Relaxed structures from a DFT study of these cases:
- B in place of one Mo atom 0.1 Å below the Mo/Si-terminated tetragonal MoSi2(110) surface
- B in place of one Mo atom 2.3 Å below the Mo/Si-terminated tetragonal MoSi2(110) surface
- B in place of one Mo atom 4.6 Å below the Mo/Si-terminated tetragonal MoSi2(110) surface

They can include metastable forms, forms that only their symmetry keeps from distorting, and reference structures, such as a clean host or a free molecule. Many lattices were held, and may come from another functional. Learned potentials proposed many of the starting structures, and made any amorphous part.

A slab (1 B, 17 Mo and 36 Si atoms), relaxed in rev-vdW-DF2 with the first 18 atoms held:
54
Lattice="7.8727 0 0 -3.9298 6.8142 0 0 0 24.9" pbc="T T F"
Si -0.647 1.121 5.5
Mo 1.969 1.136 5.5
Si 4.585 1.15 5.5
Mo -1.965 3.407 5.5
Si 0.651 3.421 5.5
Si 3.292 3.393 5.5
Si -3.283 5.693 5.5
Si -0.642 5.664 5.5
Mo 1.974 5.678 5.5
Mo 0 0 7.773
Si 2.616 0.014 7.773
Si -1.318 2.286 7.773
Si 1.322 2.257 7.773
Mo 3.938 2.271 7.773
Si -2.612 4.529 7.773
Mo 0.004 4.543 7.773
Si 2.62 4.557 7.773
Si 1.327 6.8 7.773
Si -0.647 1.123 10.043
Mo 1.969 1.136 10.042
Si 4.588 1.149 10.047
Mo -1.965 3.408 10.041
Si 0.653 3.419 10.047
Si 3.291 3.398 10.044
Si -3.282 5.69 10.044
Si -0.643 5.665 10.044
Mo 1.975 5.677 10.047
Mo 0.003 0.001 12.314
Si 2.62 0.008 12.301
Si -1.314 2.279 12.304
Si 1.323 2.264 12.312
Mo 3.937 2.272 12.315
Mo 0.004 4.54 12.324
Si 2.625 4.548 12.344
Si 5.251 4.536 12.311
Si 1.325 6.8 12.317
Si -0.648 1.138 14.587
Mo 1.963 1.123 14.557
Si 4.596 1.18 14.572
Mo -1.936 3.426 14.552
Si 0.668 3.417 14.609
Si -3.285 5.697 14.613
Si -0.645 5.659 14.593
Mo 1.977 5.691 14.599
Si 3.339 3.365 14.702
B 3.391 1.68 16.317
Si 5.116 0.106 16.844
Mo 7.815 0.052 16.752
Si -1.204 2.37 16.81
Mo 0.031 4.574 16.751
Si 1.363 2.2 16.92
Si 5.279 4.446 16.854
Si 2.592 4.625 16.887
Si -1.485 6.69 16.907

A slab (1 B, 17 Mo and 36 Si atoms), relaxed in rev-vdW-DF2 with the first 18 atoms held:
54
Lattice="7.8727 0 0 -3.9298 6.8142 0 0 0 24.9" pbc="T T F"
Si -0.647 1.121 5.5
Mo 1.969 1.136 5.5
Si 4.585 1.15 5.5
Mo -1.965 3.407 5.5
Si 0.651 3.421 5.5
Si 3.292 3.393 5.5
Si -3.283 5.693 5.5
Si -0.642 5.664 5.5
Mo 1.974 5.678 5.5
Mo 0 0 7.773
Si 2.616 0.014 7.773
Si -1.318 2.286 7.773
Si 1.322 2.257 7.773
Mo 3.938 2.271 7.773
Si -2.612 4.529 7.773
Mo 0.004 4.543 7.773
Si 2.62 4.557 7.773
Si 1.327 6.8 7.773
Mo 1.977 1.136 10.037
Si 4.596 1.146 10.036
Mo -1.963 3.404 10.026
Si 0.649 3.41 10.036
Si 3.302 3.402 10.041
Si -0.656 5.66 10.041
Mo 1.97 5.672 10.037
Si -0.649 1.126 10.058
Si -3.279 5.685 10.089
Mo -0.014 0.025 12.322
Si 2.62 0 12.302
Si -1.331 2.309 12.332
Si 1.321 2.266 12.31
Mo 3.939 2.26 12.292
Mo 0.014 4.536 12.292
Si 2.631 4.547 12.302
Si 1.32 6.805 12.31
Si -2.586 4.485 12.473
Mo 1.96 1.126 14.56
Si 4.63 1.178 14.554
Si 0.607 3.398 14.554
Si 3.311 3.377 14.557
Si -0.638 5.639 14.558
Si -3.288 5.702 14.551
Mo 1.987 5.681 14.559
Si -0.629 1.092 14.746
B 6.267 2.779 15.815
Mo 4.111 2.274 16.67
Mo -0.083 4.395 16.67
Si -2.593 4.499 16.688
Mo -3.858 6.689 16.804
Si 1.407 2.176 16.896
Si 2.605 4.48 16.871
Si 1.356 6.686 16.897
Si -1.238 6.803 16.871
Si -1.141 1.989 17.638

A slab (1 B, 17 Mo and 36 Si atoms), relaxed in rev-vdW-DF2 with the first 18 atoms held:
54
Lattice="7.8727 0 0 -3.9298 6.8142 0 0 0 24.9" pbc="T T F"
Si -0.647 1.121 5.5
Mo 1.969 1.136 5.5
Si 4.585 1.15 5.5
Mo -1.965 3.407 5.5
Si 0.651 3.421 5.5
Si 3.292 3.393 5.5
Si -3.283 5.693 5.5
Si -0.642 5.664 5.5
Mo 1.974 5.678 5.5
Mo 0 0 7.773
Si 2.616 0.014 7.773
Si -1.318 2.286 7.773
Si 1.322 2.257 7.773
Mo 3.938 2.271 7.773
Si -2.612 4.529 7.773
Mo 0.004 4.543 7.773
Si 2.62 4.557 7.773
Si 1.327 6.8 7.773
Mo 1.975 1.139 10.038
Si 4.599 1.148 10.037
Mo -1.966 3.408 10.03
Si 0.644 3.414 10.041
Si 3.297 3.403 10.04
Si -0.652 5.664 10.039
Mo 1.968 5.677 10.038
Si -0.653 1.133 10.067
Si -3.276 5.684 10.068
Si 2.634 0.003 12.302
Si 1.304 2.271 12.299
Mo 3.935 2.273 12.292
Mo 0.017 4.549 12.295
Si 2.618 4.552 12.303
Si 1.323 6.81 12.324
Mo 3.941 6.806 12.3
Si -1.334 2.319 12.43
Si -2.582 4.492 12.39
Mo 1.936 1.131 14.537
Si 3.215 3.307 14.486
Si -3.207 5.765 14.502
Si 7.23 1.107 14.57
Si 4.59 1.189 14.583
Si 0.583 3.441 14.62
Si -0.634 5.64 14.612
Mo 1.979 5.691 14.576
B 3.843 4.598 15.935
Si -1.335 2.337 16.708
Mo 3.94 2.373 16.7
Mo 3.916 6.782 16.734
Mo -0.055 4.538 16.756
Si 2.582 0.046 16.892
Si 5.206 0.082 16.874
Si 1.315 2.223 16.913
Si -2.528 4.445 17.427
Si 2.381 4.696 17.367

A slab (1 B, 17 Mo and 36 Si atoms), relaxed in rev-vdW-DF2 with the first 18 atoms held:
54
Lattice="7.8727 0 0 -3.9298 6.8142 0 0 0 24.9" pbc="T T F"
Si -0.647 1.121 5.5
Mo 1.969 1.136 5.5
Si 4.585 1.15 5.5
Mo -1.965 3.407 5.5
Si 0.651 3.421 5.5
Si 3.292 3.393 5.5
Si -3.283 5.693 5.5
Si -0.642 5.664 5.5
Mo 1.974 5.678 5.5
Mo 0 0 7.773
Si 2.616 0.014 7.773
Si -1.318 2.286 7.773
Si 1.322 2.257 7.773
Mo 3.938 2.271 7.773
Si -2.612 4.529 7.773
Mo 0.004 4.543 7.773
Si 2.62 4.557 7.773
Si 1.327 6.8 7.773
Si 3.369 3.458 9.948
Mo -1.95 3.399 10.029
Si 0.616 3.414 10.037
Mo 1.962 5.676 10.025
Mo 1.965 1.13 10.058
Si 7.22 1.108 10.066
Si 4.598 1.153 10.074
Si -3.273 5.684 10.056
Si -0.659 5.67 10.059
B 2.781 2.572 11.634
Si 6.324 2.214 12.32
Mo -0.06 4.513 12.325
Si 2.534 4.517 12.316
Si 5.272 4.491 12.347
Mo 3.886 6.713 12.319
Si 1.253 6.757 12.333
Si -1.353 6.813 12.375
Si 1.049 2.165 12.481
Mo 1.93 5.576 14.538
Mo 1.903 1.044 14.631
Si 4.494 1.106 14.614
Mo 5.837 3.318 14.577
Si -0.706 5.583 14.647
Si 7.151 1.031 14.656
Si 0.581 3.337 14.65
Si 3.256 3.271 14.679
Si 4.532 5.599 14.653
Mo 3.884 2.177 16.828
Mo -0.068 4.45 16.77
Mo 3.878 6.724 16.786
Si 1.268 2.153 16.945
Si 6.481 2.213 16.925
Si 5.209 4.417 16.927
Si 2.541 4.485 16.874
Si -1.389 6.749 16.945
Si 1.27 6.692 16.853

A slab (1 B, 17 Mo and 36 Si atoms), relaxed in rev-vdW-DF2 with the first 18 atoms held:
54
Lattice="7.8727 0 0 -3.9298 6.8142 0 0 0 24.9" pbc="T T F"
Si -0.647 1.121 5.5
Mo 1.969 1.136 5.5
Si 4.585 1.15 5.5
Mo -1.965 3.407 5.5
Si 0.651 3.421 5.5
Si 3.292 3.393 5.5
Si -3.283 5.693 5.5
Si -0.642 5.664 5.5
Mo 1.974 5.678 5.5
Mo 0 0 7.773
Si 2.616 0.014 7.773
Si -1.318 2.286 7.773
Si 1.322 2.257 7.773
Mo 3.938 2.271 7.773
Si -2.612 4.529 7.773
Mo 0.004 4.543 7.773
Si 2.62 4.557 7.773
Si 1.327 6.8 7.773
Si -0.645 1.125 10.042
Mo 1.971 1.13 10.044
Si 4.564 1.177 10.021
Mo -1.953 3.407 10.016
Si 0.673 3.423 10.039
Si -0.646 5.676 10.044
Si 4.588 5.678 10.035
Si 3.317 3.355 10.126
Mo 1.956 5.703 10.069
Si -1.132 2.294 12.231
Si 1.483 2.244 12.337
Si 2.639 4.522 12.329
Si 5.263 4.477 12.289
Mo 0.016 4.561 12.314
Si -1.365 6.79 12.322
Mo 3.95 6.764 12.308
Si 1.366 6.779 12.364
B 4.942 1.919 13.069
Si 7.251 1.044 14.647
Mo 1.937 1.062 14.58
Si 3.27 3.287 14.63
Mo 5.877 3.326 14.551
Si 0.63 3.351 14.615
Si -0.673 5.594 14.627
Mo 1.966 5.598 14.592
Si 4.588 5.614 14.634
Si 4.518 0.973 14.789
Mo -0.043 4.448 16.749
Mo 3.917 2.204 16.784
Mo 3.943 6.74 16.769
Si 1.304 2.169 16.917
Si 6.51 2.223 16.914
Si 5.252 4.431 16.92
Si 2.59 4.488 16.883
Si -1.342 6.777 16.946
Si 1.339 6.672 16.966

A slab (1 B, 17 Mo and 36 Si atoms), relaxed in rev-vdW-DF2 with the first 18 atoms held:
54
Lattice="7.8727 0 0 -3.9298 6.8142 0 0 0 24.9" pbc="T T F"
Si -0.647 1.121 5.5
Mo 1.969 1.136 5.5
Si 4.585 1.15 5.5
Mo -1.965 3.407 5.5
Si 0.651 3.421 5.5
Si 3.292 3.393 5.5
Si -3.283 5.693 5.5
Si -0.642 5.664 5.5
Mo 1.974 5.678 5.5
Mo 0 0 7.773
Si 2.616 0.014 7.773
Si -1.318 2.286 7.773
Si 1.322 2.257 7.773
Mo 3.938 2.271 7.773
Si -2.612 4.529 7.773
Mo 0.004 4.543 7.773
Si 2.62 4.557 7.773
Si 1.327 6.8 7.773
Mo 1.963 1.129 10.035
Si 7.2 1.122 10.028
Mo -1.959 3.409 10.037
Si 0.643 3.419 10.032
Si -3.269 5.684 10.029
Mo 1.97 5.677 10.038
Si 4.565 1.173 10.123
Si 3.321 3.352 10.076
Si -0.641 5.671 10.061
Si 1.179 2.134 12.172
Si 2.716 4.626 12.175
Si 2.632 0.05 12.342
Si 6.423 2.274 12.329
Mo -0.001 4.531 12.34
Si 5.266 4.51 12.328
Si 1.296 6.797 12.33
Mo 3.9 6.795 12.318
B 1.868 3.446 13.503
Si 7.152 1.091 14.622
Mo 1.932 1.178 14.57
Si 4.522 1.169 14.635
Mo 5.861 3.405 14.592
Mo 1.915 5.639 14.573
Si 4.567 5.703 14.635
Si -0.706 5.672 14.663
Si 3.398 3.402 14.802
Si 0.436 3.332 14.862
Mo 7.83 0.003 16.748
Mo -0.07 4.562 16.831
Si 2.543 0.035 16.933
Mo 3.894 2.253 16.851
Si 2.543 4.593 16.947
Si 1.297 6.785 16.882
Si 1.295 2.219 17.028
Si 6.487 2.291 16.996
Si 5.21 4.517 16.988
